Relaxed structures: C2/c Y2GeO5(110) on P-1 HfZrO4(110) [baddeleyite (110)]

1 cell of Y2GeO5(110) on 2 of HfZrO4(110), with [1-10] along [1-1-1]; the film is strained by +4.7% and −1.9% in the plane and −1.1% along its normal. The learned potential PET-MAD placed the film on the substrate, for up to three pairs of terminations. DFT then relaxed up to 6 Å on each side of the interface, with the rest of the substrate held and the rest of the film rigid, and the same atoms of each slab alone.

The interface (16 Ge, 20 Hf, 160 O, 32 Y and 20 Zr atoms), relaxed in r2SCAN+rVV10:
248
Lattice="-4.4739 7.2366 0 -6.1154 -7.2366 0 0 0 53.76" pbc="T T F"
O -3.55 -3.066 6.551
O -6.331 -2.977 6.6
O -2.73 4.171 6.551
O -5.51 4.26 6.6
O -9.131 -0.101 6.677
O -3.837 -0.101 6.677
Zr -7.509 -4.66 6.913
O -6.548 0.484 6.88
O -1.253 0.484 6.88
Zr -6.688 2.577 6.913
Hf -7.6 -1.35 7.061
Hf -2.305 -1.35 7.061
O -5.833 -4.966 8.034
O -5.013 2.271 8.034
Hf -4.865 -3.165 8.177
Hf -4.044 4.072 8.177
Zr -10.161 0.232 8.313
Zr -4.867 0.232 8.313
O -6.133 -1.46 8.635
O -7.685 2.699 8.567
O -2.39 2.699 8.567
O -5.312 5.776 8.635
O -8.758 -1.551 8.748
O -3.463 -1.551 8.748
O -8.977 0.665 10.104
O -3.683 0.665 10.104
O -6.337 0.753 10.175
O -1.042 0.752 10.175
O -4.864 -3.607 10.255
O -4.043 3.63 10.255
Zr -7.522 -1.013 10.416
Zr -2.227 -1.013 10.416
Hf -7.629 2.382 10.604
Hf -2.334 2.382 10.604
O -7.521 -3.05 10.85
O -6.7 4.187 10.85
O -5.777 -1.292 11.572
O -4.956 5.944 11.572
Hf -5.716 -6.716 11.883
Hf -4.896 0.521 11.883
Zr -5.784 -3.292 12.07
Zr -4.963 3.945 12.07
O -8.438 -0.681 12.191
O -3.143 -0.681 12.191
O -7.013 -5.076 12.286
O -4.365 -5.016 12.335
O -6.193 2.16 12.286
O -3.544 2.221 12.335
O -4.505 -2.831 13.74
O -3.684 4.405 13.74
O -7.151 -2.77 13.789
O -6.33 4.466 13.789
O -10.201 0.071 13.884
O -4.906 0.071 13.884
Zr -7.559 2.681 14.005
Zr -2.265 2.681 14.005
Hf -8.448 -1.131 14.191
Hf -3.153 -1.131 14.191
O -7.567 0.682 14.502
O -2.272 0.682 14.502
O -6.61 -4.809 15.196
O -5.79 2.428 15.196
Hf -5.729 -2.996 15.508
Hf -4.909 4.24 15.508
Zr -5.797 0.429 15.694
Zr -0.503 0.429 15.694
O -3.977 -4.197 15.815
O -3.156 3.039 15.815
O -7.026 -1.357 15.91
O -1.732 -1.357 15.91
O -9.673 -1.296 15.959
O -4.378 -1.296 15.959
O -9.812 0.889 17.364
O -7.164 0.95 17.413
O -4.518 0.889 17.364
O -1.869 0.95 17.413
O -5.74 -3.446 17.508
O -4.919 3.791 17.508
Zr -8.393 -0.835 17.629
Zr -3.098 -0.835 17.629
Hf -3.987 -4.647 17.816
Hf -3.166 2.589 17.816
O -8.401 -2.835 18.127
O -3.106 -2.835 18.127
O -6.625 -1.087 18.826
O -1.305 -1.097 18.779
Hf -6.545 -6.534 19.124
Hf -5.728 0.72 19.13
Zr -6.617 -3.08 19.324
Zr -5.824 4.134 19.28
O -9.258 -0.458 19.448
O -3.983 -0.467 19.479
O -1.731 2.34 19.546
O -7.038 2.38 19.545
O -5.224 -4.794 19.587
O -4.364 2.405 19.579
O -5.378 -2.594 20.947
O -4.477 4.58 20.893
O -2.702 -2.492 20.988
O -8.005 -2.628 21.098
O -0.5 0.207 21.134
O -5.743 0.376 21.136
Zr -3.027 2.808 21.198
Zr -4.016 -4.247 21.313
Hf -9.27 -0.918 21.473
Hf -4.101 -0.938 21.584
O -8.548 1.003 21.729
O -3.108 0.833 21.894
O -7.392 -4.703 22.512
O -6.715 2.748 22.503
Hf -5.72 4.502 22.524
Hf -6.663 -2.766 22.893
Zr -1.312 0.533 22.929
Zr -6.764 0.671 22.85
O -4.014 3.17 22.969
O -7.919 -1.009 23.063
O -4.433 6.024 23.134
O -4.769 -3.661 23.169
O -5.433 -1.099 23.195
O -2.567 -1.319 23.29
O -5.393 0.996 24.412
Ge -4.496 2.446 24.512
O -7.904 1.682 24.654
O -6.379 -6.457 24.769
O -7.231 -2.758 24.833
O -5.541 3.888 24.756
Y -3.378 -3.244 24.943
O -3.101 2.026 25.449
Y -4.295 5.749 25.428
Ge -9.359 1.34 25.533
Y -6.372 -0.829 25.685
O -4.43 -1.722 26.126
O -5.385 -4.472 26.401
O -8.775 -0.136 26.351
O -1.548 -1.218 26.539
Y -7.806 -3.869 26.615
Y -3.247 0.085 26.824
O -5.475 0.788 27.136
O -3.561 4.622 27.227
O -7.124 3.376 27.288
O -6.826 -2.075 27.56
O -2.126 1.612 28.034
Y -4.796 -3.039 28.056
Ge -6.413 1.932 28.058
Y -8.546 -0.966 28.496
Y -5.502 4.908 28.47
O -3.16 -1.251 28.681
O -7.652 1.058 28.925
O -4.578 6.975 28.974
Ge -0.888 1.262 29.221
O -5.975 -4.57 29.279
O -5.526 2.739 29.369
O -4.867 -2.497 30.226
O -3.828 4.683 30.205
Ge -3.822 -1.115 30.311
O -7.734 -0.98 30.59
O -4.622 0.384 30.653
O -1.612 1.455 30.851
Y -6.842 1.032 31.091
Y -3.817 2.486 31.08
O -2.5 -1.48 31.399
Y -6.037 -4.006 31.515
Ge -9.022 -1.764 31.475
O -8.561 2.214 32.003
O -8.314 -3.215 32.23
O -5.706 2.638 32.264
O -9.912 -0.651 32.476
Y -1.558 0.134 32.68
Y -2.946 -3.225 32.78
O -5.183 -2.44 32.981
O -6.777 0.13 33.22
O -3.269 1.51 33.191
O -6.531 -5.302 33.452
Y -9.057 0.913 33.941
Ge -6.075 -1.323 33.975
O -2.013 -1.608 34.064
Y -5.16 1.658 34.369
Y -2.137 3.122 34.358
O -7.367 2.689 34.608
O -4.359 3.762 34.798
O -7.37 -2.098 34.858
Ge -5.159 5.26 35.147
O -4.116 6.643 35.228
O -5.156 -0.539 35.252
O -3.614 1.426 36.126
O -9.128 1.482 36.148
Ge -8.083 2.864 36.232
O -7.521 -4.237 36.511
O -4.409 -2.873 36.574
O -5.873 5.435 36.772
Y -6.629 -2.226 37.012
Y -3.604 -0.771 37.001
O -6.76 2.499 37.32
Y -10.298 -0.026 37.436
Ge -2.694 2.215 37.396
O -8.348 -1.043 37.924
O -5.492 -0.619 38.185
O -1.986 0.764 38.151
O -3.584 3.328 38.397
Y -5.819 4.113 38.601
Y -7.207 0.754 38.701
O -4.97 -5.697 38.902
O -6.564 -3.127 39.141
O -3.056 -1.748 39.112
O -4.677 5.914 39.373
Ge -5.861 -4.58 39.896
Y -8.843 -2.344 39.862
O -6.274 2.371 39.985
Y -4.947 -1.599 40.29
Y -1.924 -0.136 40.279
O -7.154 -0.568 40.529
O -4.146 0.505 40.719
O -7.156 -5.355 40.779
Ge -4.946 2.003 41.068
O -3.903 3.385 41.149
O -4.943 -3.796 41.173
O -8.97 -1.715 42.027
O -3.318 -1.87 42.058
Ge -7.839 -0.407 42.185
O -1.304 -0.095 42.46
O -8.611 1.121 42.48
O -5.622 2.103 42.692
Y -6.324 -5.419 42.914
Y -7.759 3.183 42.882
Ge -2.374 -1.115 43.332
O -6.548 -0.766 43.301
Y -3.777 3.952 43.353
O -1.873 2.973 43.829
O -6.009 4.695 43.961
O -5.139 -3.816 44.076
O -3.28 -0.303 44.625
Y -5.62 0.888 44.571
Y -6.885 -2.481 44.898
O -9.05 -1.728 44.853
O -6.307 -6.447 44.963
O -7.152 2.323 45.051
O -4.278 2.597 45.287
Y -2.185 1.73 45.811
O -5.575 -0.925 45.937
Ge -9.912 -0.544 45.875
Y -4.73 -4.753 46.069
Y -5.864 3.948 46.054
O -6.819 -4.039 46.438
Ge -3.885 -1.022 46.381
O -3.487 -2.699 46.65
O -5.035 5.782 46.672
O -8.846 0.473 46.772
O -3.259 0.334 47.196

The strained slab of C2/c Y2GeO5(110) alone (16 Ge, 80 O and 32 Y atoms), relaxed in r2SCAN+rVV10:
128
Lattice="-4.4739 7.2366 0 -6.1154 -7.2366 0 0 0 38.4" pbc="T T F"
O -5.542 0.566 7.708
O -6.045 -6.811 8.119
O -8.214 2.355 8.239
O -5.285 3.588 8.277
O -8.077 -2.321 8.453
Ge -4.897 1.907 8.533
Y -2.91 -3.042 8.82
Y -4.045 5.646 8.818
Ge -4.981 -5.797 9.026
O -3.203 1.808 8.959
Y -6.601 -0.855 9.073
O -4.499 -1.698 9.605
O -1.618 -1.432 9.845
O -8.586 0.095 9.92
O -5.849 -4.618 10.043
Y -8.016 -3.863 9.998
Y -3.151 -0.001 10.323
O -5.498 1.211 10.272
O -3.636 4.707 10.814
O -7.248 3.444 10.923
O -6.903 -2.077 11.049
Y -5.001 -3.058 11.536
O -2.238 1.654 11.59
Ge -6.415 2.018 11.556
Y -8.567 -0.929 11.974
Y -5.492 4.95 12.013
O -3.157 -1.214 12.197
O -7.473 0.98 12.419
O -4.64 7.012 12.4
Ge -0.943 1.3 12.708
O -5.468 2.769 12.83
O -5.938 -4.616 12.857
O -4.878 -2.496 13.739
O -3.839 4.684 13.717
Ge -3.834 -1.114 13.824
O -7.745 -0.979 14.103
O -4.634 0.386 14.166
O -1.624 1.457 14.364
Y -6.853 1.033 14.604
Y -3.829 2.488 14.593
O -2.511 -1.479 14.912
Y -6.049 -4.005 15.028
Ge -9.034 -1.763 14.988
O -8.573 2.215 15.516
O -8.326 -3.214 15.743
O -5.717 2.639 15.777
O -9.924 -0.65 15.989
Y -1.57 0.135 16.193
Y -2.958 -3.224 16.293
O -5.195 -2.439 16.494
O -6.789 0.132 16.733
O -3.281 1.511 16.704
O -6.543 -5.301 16.965
Ge -6.086 -1.322 17.488
Y -9.068 0.914 17.453
O -2.025 -1.607 17.576
Y -5.172 1.659 17.882
Y -2.149 3.123 17.871
O -7.379 2.69 18.121
O -4.371 3.763 18.311
O -7.381 -2.097 18.371
Ge -5.171 5.262 18.659
O -4.128 6.644 18.741
O -5.168 -0.538 18.765
O -3.626 1.427 19.639
O -9.139 1.484 19.66
Ge -8.095 2.865 19.745
O -7.532 -4.236 20.024
O -4.42 -2.872 20.087
O -5.884 5.436 20.285
Y -6.64 -2.224 20.526
Y -3.615 -0.77 20.514
O -6.772 2.5 20.833
Y -10.31 -0.025 20.949
Ge -2.705 2.217 20.909
O -8.36 -1.042 21.437
O -5.504 -0.618 21.698
O -1.997 0.766 21.664
O -3.596 3.33 21.91
Y -5.831 4.114 22.114
Y -7.218 0.756 22.214
O -4.982 -5.696 22.415
O -3.068 -1.746 22.625
O -6.576 -3.126 22.654
O -4.689 5.915 22.886
Ge -5.873 -4.579 23.409
Y -8.855 -2.343 23.375
O -6.285 2.373 23.497
Y -4.959 -1.598 23.803
Y -1.936 -0.134 23.792
O -7.165 -0.567 24.042
O -4.158 0.506 24.232
O -7.168 -5.354 24.292
Ge -4.958 2.004 24.58
O -4.955 -3.795 24.686
O -3.914 3.387 24.662
O -8.982 -1.713 25.54
O -3.33 -1.868 25.571
Ge -7.851 -0.405 25.698
O -1.315 -0.094 25.973
O -8.622 1.122 25.993
O -5.633 2.104 26.205
Y -6.335 -5.418 26.427
Y -7.771 3.184 26.395
Ge -2.386 -1.114 26.845
O -6.56 -0.764 26.814
Y -3.789 3.953 26.866
O -1.885 2.974 27.342
O -6.021 4.696 27.474
O -5.15 -3.815 27.589
O -3.292 -0.301 28.138
Y -5.632 0.889 28.084
Y -6.897 -2.48 28.411
O -9.062 -1.727 28.366
O -6.319 -6.446 28.476
O -7.163 2.325 28.564
O -4.29 2.598 28.8
Y -2.196 1.731 29.324
O -5.587 -0.923 29.45
Ge -9.924 -0.543 29.388
Y -4.742 -4.752 29.582
Y -5.876 3.949 29.567
Ge -3.897 -1.021 29.894
O -6.831 -4.038 29.951
O -3.499 -2.697 30.163
O -5.047 5.783 30.185
O -8.857 0.474 30.285
O -3.271 0.335 30.708
